Relaxed structures from a DFT study of HCl adsorbed on Al-terminated θ-CuAl2(001) precovered with 13.7 O per nm²

They can include metastable forms and reference structures, such as a clean host or a free molecule. Learned potentials proposed many of the starting structures, and made any amorphous part.

A slab (Al64ClCu24HO20), relaxed in rev-vdW-DF2 with the first 48 atoms held:
110
Lattice="12.0884 0 0 0 12.0884 0 0 0 25" pbc="T T F"
Al 3.979 0.957 6
Al 10.023 0.957 6
Al 0.957 2.065 6
Al 7.001 2.065 6
Al 5.088 3.979 6
Al 11.132 3.979 6
Al 2.065 5.088 6
Al 8.11 5.088 6
Al 3.979 7.001 6
Al 10.023 7.001 6
Al 0.957 8.11 6
Al 7.001 8.11 6
Al 5.088 10.023 6
Al 11.132 10.023 6
Al 2.065 11.132 6
Al 8.11 11.132 6
Cu 0 0 7.218
Cu 6.044 0 7.218
Cu 3.022 3.022 7.218
Cu 9.066 3.022 7.218
Cu 0 6.044 7.218
Cu 6.044 6.044 7.218
Cu 3.022 9.066 7.218
Cu 9.066 9.066 7.218
Al 2.065 0.957 8.435
Al 8.11 0.957 8.435
Al 5.088 2.065 8.435
Al 11.132 2.065 8.435
Al 0.957 3.979 8.435
Al 7.001 3.979 8.435
Al 3.979 5.088 8.435
Al 10.023 5.088 8.435
Al 2.065 7.001 8.435
Al 8.11 7.001 8.435
Al 5.088 8.11 8.435
Al 11.132 8.11 8.435
Al 0.957 10.023 8.435
Al 7.001 10.023 8.435
Al 3.979 11.132 8.435
Al 10.023 11.132 8.435
Cu 0 0 9.653
Cu 6.044 0 9.653
Cu 3.022 3.022 9.653
Cu 9.066 3.022 9.653
Cu 0 6.044 9.653
Cu 6.044 6.044 9.653
Cu 3.022 9.066 9.653
Cu 9.066 9.066 9.653
Al 6.769 8.264 10.639
Al 3.909 0.932 10.711
Al 11.144 3.97 10.701
Al 0.998 2.089 10.837
Al 9.966 6.944 10.802
Al 3.905 7.048 10.848
Al 10.094 0.907 10.896
Al 6.998 2.117 10.874
Al 5.035 4.074 10.859
Al 2.015 5.041 10.893
Al 8.029 4.993 10.914
Al 0.86 8.168 10.865
Al 4.869 10.173 10.924
Al 1.961 11.019 10.962
Al 8.048 11.053 10.954
Al 10.938 10.116 11.31
Cu 6.107 0.087 12.029
Cu 9.083 3.007 12.028
Cu 12 6.085 12.01
Cu 6.17 6.259 12.001
Cu 0.184 0.169 12.105
Cu 3.049 3.152 12.085
Cu 8.606 8.723 12.065
Cu 2.956 9.027 12.142
O 10.49 9.607 13.151
Al 4.289 5.039 13.528
Al 11.316 7.986 13.518
Al 11.213 1.912 13.639
Al 8.194 0.66 13.708
Al 1.944 1.115 13.742
O 10.135 3.338 13.746
Al 7.288 3.79 13.696
Al 1.342 4.259 13.688
Al 4.161 10.856 13.653
O 5.256 0.188 13.84
O 5.355 6.456 13.781
O 3.428 2.109 13.853
O 11.992 5.276 13.905
Al 8.215 6.997 13.927
Al 7.251 9.681 13.864
Al 5.227 1.959 13.963
Al 10.201 5.107 13.977
O 5.487 3.786 14.111
Al 1.123 10.321 14.099
O 9.961 0.713 14.214
O 2.629 5.541 14.183
Al 2.438 7.462 14.18
O 5.472 9.694 14.181
O 7.156 2.023 14.294
O 0.778 2.533 14.257
O 8.304 5.186 14.284
O 10.027 6.954 14.293
O 0.837 8.424 14.32
O 2.545 11.49 14.345
O 8.317 11.021 14.418
Al 10.239 10.993 14.405
Al 5.276 7.973 14.711
O 7.181 8.083 14.967
O 11.871 10.954 15.007
O 3.656 7.95 15.328
H 8.528 8.763 16.221
Cl 9.659 9.306 16.647

A slab (Al64ClCu24HO20), relaxed in rev-vdW-DF2 with the first 48 atoms held:
110
Lattice="12.0884 0 0 0 12.0884 0 0 0 25" pbc="T T F"
Al 3.979 0.957 6
Al 10.023 0.957 6
Al 0.957 2.065 6
Al 7.001 2.065 6
Al 5.088 3.979 6
Al 11.132 3.979 6
Al 2.065 5.088 6
Al 8.11 5.088 6
Al 3.979 7.001 6
Al 10.023 7.001 6
Al 0.957 8.11 6
Al 7.001 8.11 6
Al 5.088 10.023 6
Al 11.132 10.023 6
Al 2.065 11.132 6
Al 8.11 11.132 6
Cu 0 0 7.218
Cu 6.044 0 7.218
Cu 3.022 3.022 7.218
Cu 9.066 3.022 7.218
Cu 0 6.044 7.218
Cu 6.044 6.044 7.218
Cu 3.022 9.066 7.218
Cu 9.066 9.066 7.218
Al 2.065 0.957 8.435
Al 8.11 0.957 8.435
Al 5.088 2.065 8.435
Al 11.132 2.065 8.435
Al 0.957 3.979 8.435
Al 7.001 3.979 8.435
Al 3.979 5.088 8.435
Al 10.023 5.088 8.435
Al 2.065 7.001 8.435
Al 8.11 7.001 8.435
Al 5.088 8.11 8.435
Al 11.132 8.11 8.435
Al 0.957 10.023 8.435
Al 7.001 10.023 8.435
Al 3.979 11.132 8.435
Al 10.023 11.132 8.435
Cu 0 0 9.653
Cu 6.044 0 9.653
Cu 3.022 3.022 9.653
Cu 9.066 3.022 9.653
Cu 0 6.044 9.653
Cu 6.044 6.044 9.653
Cu 3.022 9.066 9.653
Cu 9.066 9.066 9.653
Al 11.111 3.965 10.747
Al 11.129 10 10.734
Al 6.968 2.152 10.811
Al 2.056 5.05 10.831
Al 6.981 8.193 10.82
Al 2.059 11.095 10.831
Al 9.99 0.872 10.857
Al 3.945 1.043 10.866
Al 4.997 4.064 10.869
Al 8.037 4.936 10.94
Al 9.979 6.901 10.869
Al 3.946 7.087 10.866
Al 5.002 10.102 10.862
Al 8.045 10.996 10.93
Al 0.977 2.054 10.969
Al 0.982 8.089 10.965
Cu 6.143 0.136 11.988
Cu 12.052 6.05 12.038
Cu 6.137 6.187 11.989
Cu 12.059 0.02 12.051
Cu 8.942 2.799 12.105
Cu 3.027 3.086 12.12
Cu 8.952 8.874 12.098
Cu 3.031 9.132 12.117
Al 4.35 4.949 13.585
Al 11.399 7.964 13.627
Al 4.334 10.995 13.577
Al 11.392 1.922 13.705
O 10.28 3.307 13.717
Al 1.521 4.21 13.733
O 10.288 9.358 13.651
Al 1.515 10.257 13.721
O 5.378 0.369 13.759
Al 7.4 3.716 13.819
O 5.394 6.412 13.775
Al 7.377 9.787 13.789
Al 8.403 0.905 13.928
O 0.049 5.185 13.912
Al 8.379 6.962 13.893
O 0.042 11.229 13.894
Al 10.338 5.05 13.989
O 5.611 3.748 14.127
O 5.594 9.798 14.124
Al 2.536 1.433 14.209
O 2.717 5.592 14.199
Al 2.532 7.478 14.202
Al 10.351 11.049 14.195
O 2.708 11.636 14.202
O 8.41 5.154 14.262
O 8.402 11.187 14.293
O 10.176 0.776 14.433
O 0.95 2.412 14.383
O 10.165 6.846 14.399
O 0.94 8.46 14.363
Al 5.396 1.97 14.567
Al 5.392 8.021 14.566
O 7.283 2.058 14.747
O 7.289 8.127 14.737
O 3.802 1.993 15.256
O 3.795 8.04 15.251
H 10.116 9.126 16.36
Cl 10.495 10.333 16.674

A slab (Al64ClCu24HO20), relaxed in rev-vdW-DF2 with the first 48 atoms held:
110
Lattice="12.0884 0 0 0 12.0884 0 0 0 25" pbc="T T F"
Al 3.979 0.957 6
Al 10.023 0.957 6
Al 0.957 2.065 6
Al 7.001 2.065 6
Al 5.088 3.979 6
Al 11.132 3.979 6
Al 2.065 5.088 6
Al 8.11 5.088 6
Al 3.979 7.001 6
Al 10.023 7.001 6
Al 0.957 8.11 6
Al 7.001 8.11 6
Al 5.088 10.023 6
Al 11.132 10.023 6
Al 2.065 11.132 6
Al 8.11 11.132 6
Cu 0 0 7.218
Cu 6.044 0 7.218
Cu 3.022 3.022 7.218
Cu 9.066 3.022 7.218
Cu 0 6.044 7.218
Cu 6.044 6.044 7.218
Cu 3.022 9.066 7.218
Cu 9.066 9.066 7.218
Al 2.065 0.957 8.435
Al 8.11 0.957 8.435
Al 5.088 2.065 8.435
Al 11.132 2.065 8.435
Al 0.957 3.979 8.435
Al 7.001 3.979 8.435
Al 3.979 5.088 8.435
Al 10.023 5.088 8.435
Al 2.065 7.001 8.435
Al 8.11 7.001 8.435
Al 5.088 8.11 8.435
Al 11.132 8.11 8.435
Al 0.957 10.023 8.435
Al 7.001 10.023 8.435
Al 3.979 11.132 8.435
Al 10.023 11.132 8.435
Cu 0 0 9.653
Cu 6.044 0 9.653
Cu 3.022 3.022 9.653
Cu 9.066 3.022 9.653
Cu 0 6.044 9.653
Cu 6.044 6.044 9.653
Cu 3.022 9.066 9.653
Cu 9.066 9.066 9.653
Al 11.143 3.952 10.704
Al 11.153 9.986 10.706
Al 2.062 5.051 10.84
Al 3.974 7.055 10.848
Al 5.027 10.043 10.826
Al 2.108 11.11 10.818
Al 4.006 1.027 10.867
Al 10.146 1.023 10.877
Al 0.993 2.027 10.934
Al 7.018 2.13 10.895
Al 5 4.011 10.854
Al 8.153 5.109 10.908
Al 10.084 7.062 10.87
Al 7.038 8.153 10.91
Al 8.205 11.195 10.853
Al 0.979 8.062 10.953
Cu 12.029 6.007 12.049
Cu 6.209 6.099 12.041
Cu 0.01 12.029 12.04
Cu 2.963 3.032 12.102
Cu 9.023 3.022 12.057
Cu 2.978 9.073 12.08
Cu 8.946 9.146 12.116
Cu 6.326 12.085 12.05
Al 4.181 10.857 13.522
O 5.159 0.261 13.622
Al 11.128 1.696 13.632
Al 4.133 4.752 13.589
Al 11.143 7.869 13.61
Al 1.302 4.001 13.695
O 5.095 6.262 13.665
O 10.141 9.338 13.743
Al 1.469 10.061 13.726
Al 8.074 0.505 13.846
Al 7.25 3.519 13.816
O 11.912 4.986 13.848
Al 7.122 9.54 13.783
O 10.044 3.081 13.862
Al 8.065 6.649 13.858
O 0.081 11.151 13.881
Al 10.123 4.848 14.025
O 5.46 3.61 14.134
O 5.343 9.602 14.107
O 9.869 0.42 14.189
Al 2.33 1.226 14.225
O 2.477 5.383 14.23
O 9.884 6.673 14.193
Al 2.27 7.237 14.238
O 2.61 11.468 14.245
O 0.731 2.193 14.307
O 0.739 8.287 14.314
O 8.221 4.906 14.421
Al 5.203 1.826 14.487
Al 5.119 7.832 14.518
Al 10.561 10.863 14.525
O 7.116 1.841 14.61
O 7.025 7.886 14.659
O 7.76 10.972 14.771
O 3.615 1.863 15.196
O 3.541 7.842 15.239
H 8.099 10.857 15.689
Cl 10.338 10.575 16.652

A slab (Al64ClCu24HO20), relaxed in rev-vdW-DF2 with the first 48 atoms held:
110
Lattice="12.0884 0 0 0 12.0884 0 0 0 25" pbc="T T F"
Al 3.979 0.957 6
Al 10.023 0.957 6
Al 0.957 2.065 6
Al 7.001 2.065 6
Al 5.088 3.979 6
Al 11.132 3.979 6
Al 2.065 5.088 6
Al 8.11 5.088 6
Al 3.979 7.001 6
Al 10.023 7.001 6
Al 0.957 8.11 6
Al 7.001 8.11 6
Al 5.088 10.023 6
Al 11.132 10.023 6
Al 2.065 11.132 6
Al 8.11 11.132 6
Cu 0 0 7.218
Cu 6.044 0 7.218
Cu 3.022 3.022 7.218
Cu 9.066 3.022 7.218
Cu 0 6.044 7.218
Cu 6.044 6.044 7.218
Cu 3.022 9.066 7.218
Cu 9.066 9.066 7.218
Al 2.065 0.957 8.435
Al 8.11 0.957 8.435
Al 5.088 2.065 8.435
Al 11.132 2.065 8.435
Al 0.957 3.979 8.435
Al 7.001 3.979 8.435
Al 3.979 5.088 8.435
Al 10.023 5.088 8.435
Al 2.065 7.001 8.435
Al 8.11 7.001 8.435
Al 5.088 8.11 8.435
Al 11.132 8.11 8.435
Al 0.957 10.023 8.435
Al 7.001 10.023 8.435
Al 3.979 11.132 8.435
Al 10.023 11.132 8.435
Cu 0 0 9.653
Cu 6.044 0 9.653
Cu 3.022 3.022 9.653
Cu 9.066 3.022 9.653
Cu 0 6.044 9.653
Cu 6.044 6.044 9.653
Cu 3.022 9.066 9.653
Cu 9.066 9.066 9.653
Al 11.118 3.938 10.738
Al 6.947 8.23 10.726
Al 6.992 2.162 10.8
Al 2.097 5.056 10.809
Al 2.042 11.097 10.822
Al 9.963 0.873 10.873
Al 3.933 1.047 10.874
Al 5.037 4.071 10.867
Al 8.045 4.932 10.945
Al 9.979 6.925 10.874
Al 3.949 7.098 10.866
Al 0.982 8.114 10.914
Al 11.039 10.007 10.893
Al 4.968 10.145 10.904
Al 1.006 2.076 10.978
Al 8.053 10.962 10.962
Cu 6.119 0.178 11.97
Cu 0.022 5.948 12.01
Cu 6.154 6.244 11.965
Cu 12.059 0.109 12.059
Cu 9.005 2.822 12.112
Cu 3.087 3.129 12.119
Cu 8.977 8.844 12.109
Cu 3.007 9.117 12.131
Al 4.456 5.027 13.605
Al 4.458 11.065 13.614
Al 11.51 2.025 13.706
O 10.4 3.415 13.749
Al 1.62 4.312 13.738
Al 1.585 10.313 13.71
O 5.512 0.438 13.798
Al 7.537 3.874 13.808
O 5.49 6.5 13.761
O 12.076 11.098 13.751
O 0.158 5.314 13.9
Al 7.586 9.843 13.89
Al 8.607 1.06 13.979
Al 8.622 7.173 14.011
O 5.741 3.848 14.128
O 5.756 9.869 14.098
Al 2.657 1.535 14.185
Al 10.485 5.131 14.236
O 8.572 5.33 14.235
O 2.828 5.664 14.229
Al 2.653 7.56 14.247
O 2.775 11.707 14.181
O 8.566 11.332 14.309
O 1.068 2.528 14.4
Al 5.543 2.062 14.567
Al 5.533 8.097 14.583
O 1.074 8.532 14.58
Al 10.452 11.179 14.556
O 10.365 0.922 14.652
O 10.355 6.966 14.679
O 7.432 2.189 14.764
O 7.385 8.187 14.839
Al 11.403 8.381 14.785
O 3.932 2.082 15.23
O 3.937 8.127 15.269
O 10.565 9.704 15.458
H 10.386 3.118 16.337
Cl 10.582 4.347 16.73

A slab (Al64ClCu24HO20), relaxed in rev-vdW-DF2 with the first 48 atoms held:
110
Lattice="12.0884 0 0 0 12.0884 0 0 0 25" pbc="T T F"
Al 3.979 0.957 6
Al 10.023 0.957 6
Al 0.957 2.065 6
Al 7.001 2.065 6
Al 5.088 3.979 6
Al 11.132 3.979 6
Al 2.065 5.088 6
Al 8.11 5.088 6
Al 3.979 7.001 6
Al 10.023 7.001 6
Al 0.957 8.11 6
Al 7.001 8.11 6
Al 5.088 10.023 6
Al 11.132 10.023 6
Al 2.065 11.132 6
Al 8.11 11.132 6
Cu 0 0 7.218
Cu 6.044 0 7.218
Cu 3.022 3.022 7.218
Cu 9.066 3.022 7.218
Cu 0 6.044 7.218
Cu 6.044 6.044 7.218
Cu 3.022 9.066 7.218
Cu 9.066 9.066 7.218
Al 2.065 0.957 8.435
Al 8.11 0.957 8.435
Al 5.088 2.065 8.435
Al 11.132 2.065 8.435
Al 0.957 3.979 8.435
Al 7.001 3.979 8.435
Al 3.979 5.088 8.435
Al 10.023 5.088 8.435
Al 2.065 7.001 8.435
Al 8.11 7.001 8.435
Al 5.088 8.11 8.435
Al 11.132 8.11 8.435
Al 0.957 10.023 8.435
Al 7.001 10.023 8.435
Al 3.979 11.132 8.435
Al 10.023 11.132 8.435
Cu 0 0 9.653
Cu 6.044 0 9.653
Cu 3.022 3.022 9.653
Cu 9.066 3.022 9.653
Cu 0 6.044 9.653
Cu 6.044 6.044 9.653
Cu 3.022 9.066 9.653
Cu 9.066 9.066 9.653
Al 6.889 8.24 10.683
Al 9.951 0.843 10.803
Al 7.085 2.138 10.842
Al 11.154 3.853 10.808
Al 2.096 5.077 10.811
Al 9.955 6.953 10.839
Al 11.046 9.934 10.85
Al 2.071 11.1 10.822
Al 3.949 1.06 10.869
Al 5.068 4.044 10.871
Al 3.977 7.109 10.884
Al 1.002 8.097 10.939
Al 4.955 10.157 10.924
Al 1.1 1.991 10.959
Al 8.115 4.885 11.017
Al 8.025 10.983 10.956
Cu 6.114 0.199 11.98
Cu 12.057 5.946 11.995
Cu 6.243 6.221 11.979
Cu 8.88 8.88 12.037
Cu 12.041 12.01 11.999
Cu 3.083 3.161 12.117
Cu 9.281 2.802 12.202
Cu 2.99 9.14 12.15
Al 4.43 5.051 13.618
Al 4.435 11.097 13.638
Al 1.569 4.34 13.697
O 5.445 6.539 13.72
O 5.488 0.473 13.798
Al 7.642 3.925 13.83
O 12.042 5.117 13.798
Al 1.528 10.327 13.774
O 12.062 11.213 13.786
Al 8.621 7.21 13.888
Al 7.594 9.893 13.874
Al 8.649 1.089 13.999
Al 2.593 1.564 14.149
O 5.798 3.912 14.1
O 5.759 9.916 14.104
Al 11.249 2.447 14.168
O 2.753 5.71 14.217
O 2.747 11.736 14.19
Al 2.64 7.622 14.307
O 8.639 11.351 14.319
O 0.99 2.566 14.358
O 8.694 5.379 14.385
O 10.352 7.248 14.449
Al 5.536 2.125 14.511
Al 5.546 8.129 14.562
O 7.431 2.208 14.734
O 1.104 8.649 14.664
Al 10.511 11.243 14.709
O 10.35 1.004 14.804
Al 10.576 5.461 14.771
O 7.398 8.21 14.776
O 3.897 2.179 15.129
O 3.968 8.149 15.287
Al 11.501 8.349 15.299
O 10.661 3.721 15.426
O 10.713 9.83 15.677
H 10.037 3.384 16.092
Cl 11.767 6.571 16.74

A slab (Al64Cu24O20), relaxed in rev-vdW-DF2 with the first 48 atoms held:
108
Lattice="12.0884 0 0 0 12.0884 0 0 0 25" pbc="T T F"
Al 3.979 0.957 6
Al 10.023 0.957 6
Al 0.957 2.065 6
Al 7.001 2.065 6
Al 5.088 3.979 6
Al 11.132 3.979 6
Al 2.065 5.088 6
Al 8.11 5.088 6
Al 3.979 7.001 6
Al 10.023 7.001 6
Al 0.957 8.11 6
Al 7.001 8.11 6
Al 5.088 10.023 6
Al 11.132 10.023 6
Al 2.065 11.132 6
Al 8.11 11.132 6
Cu 0 0 7.218
Cu 6.044 0 7.218
Cu 3.022 3.022 7.218
Cu 9.066 3.022 7.218
Cu 0 6.044 7.218
Cu 6.044 6.044 7.218
Cu 3.022 9.066 7.218
Cu 9.066 9.066 7.218
Al 2.065 0.957 8.435
Al 8.11 0.957 8.435
Al 5.088 2.065 8.435
Al 11.132 2.065 8.435
Al 0.957 3.979 8.435
Al 7.001 3.979 8.435
Al 3.979 5.088 8.435
Al 10.023 5.088 8.435
Al 2.065 7.001 8.435
Al 8.11 7.001 8.435
Al 5.088 8.11 8.435
Al 11.132 8.11 8.435
Al 0.957 10.023 8.435
Al 7.001 10.023 8.435
Al 3.979 11.132 8.435
Al 10.023 11.132 8.435
Cu 0 0 9.653
Cu 6.044 0 9.653
Cu 3.022 3.022 9.653
Cu 9.066 3.022 9.653
Cu 0 6.044 9.653
Cu 6.044 6.044 9.653
Cu 3.022 9.066 9.653
Cu 9.066 9.066 9.653
Al 6.951 2.205 10.716
Al 6.951 8.249 10.717
Al 11.07 3.894 10.847
Al 2.086 5.065 10.807
Al 11.071 9.938 10.847
Al 2.087 11.11 10.806
Al 9.964 0.886 10.855
Al 3.957 1.063 10.882
Al 1.022 2.048 10.931
Al 4.988 4.122 10.923
Al 9.963 6.93 10.857
Al 3.957 7.107 10.882
Al 1.022 8.091 10.931
Al 4.988 10.166 10.923
Al 8.067 4.922 10.967
Al 8.067 10.966 10.967
Cu 6.178 0.236 11.965
Cu 12.075 5.966 11.995
Cu 6.176 6.279 11.964
Cu 12.074 12.01 11.994
Cu 9.019 2.812 12.113
Cu 3.029 3.11 12.137
Cu 9.02 8.858 12.113
Cu 3.029 9.154 12.138
Al 4.542 5.111 13.639
Al 4.542 11.155 13.638
Al 1.651 4.382 13.723
Al 1.651 10.428 13.722
O 5.581 0.535 13.786
O 0.071 5.22 13.819
O 5.58 6.579 13.786
O 0.071 11.265 13.818
Al 7.694 3.929 13.881
Al 7.694 9.973 13.881
Al 8.759 1.234 14.057
O 5.857 3.93 14.112
Al 8.759 7.278 14.057
O 5.857 9.974 14.111
Al 2.734 1.621 14.238
O 2.861 5.74 14.212
Al 2.733 7.664 14.239
O 2.861 11.786 14.211
O 8.724 5.426 14.286
O 8.724 11.47 14.285
Al 5.639 2.147 14.584
O 1.154 2.603 14.632
Al 5.639 8.192 14.583
O 1.154 8.644 14.633
Al 10.566 5.28 14.656
Al 10.567 11.324 14.656
O 7.492 2.252 14.839
O 7.491 8.296 14.839
O 10.468 1.054 14.909
O 10.468 7.098 14.91
Al 11.508 2.474 14.962
Al 11.509 8.518 14.966
O 4.031 2.174 15.251
O 4.031 8.218 15.251
O 10.684 3.824 15.579
O 10.684 9.869 15.58
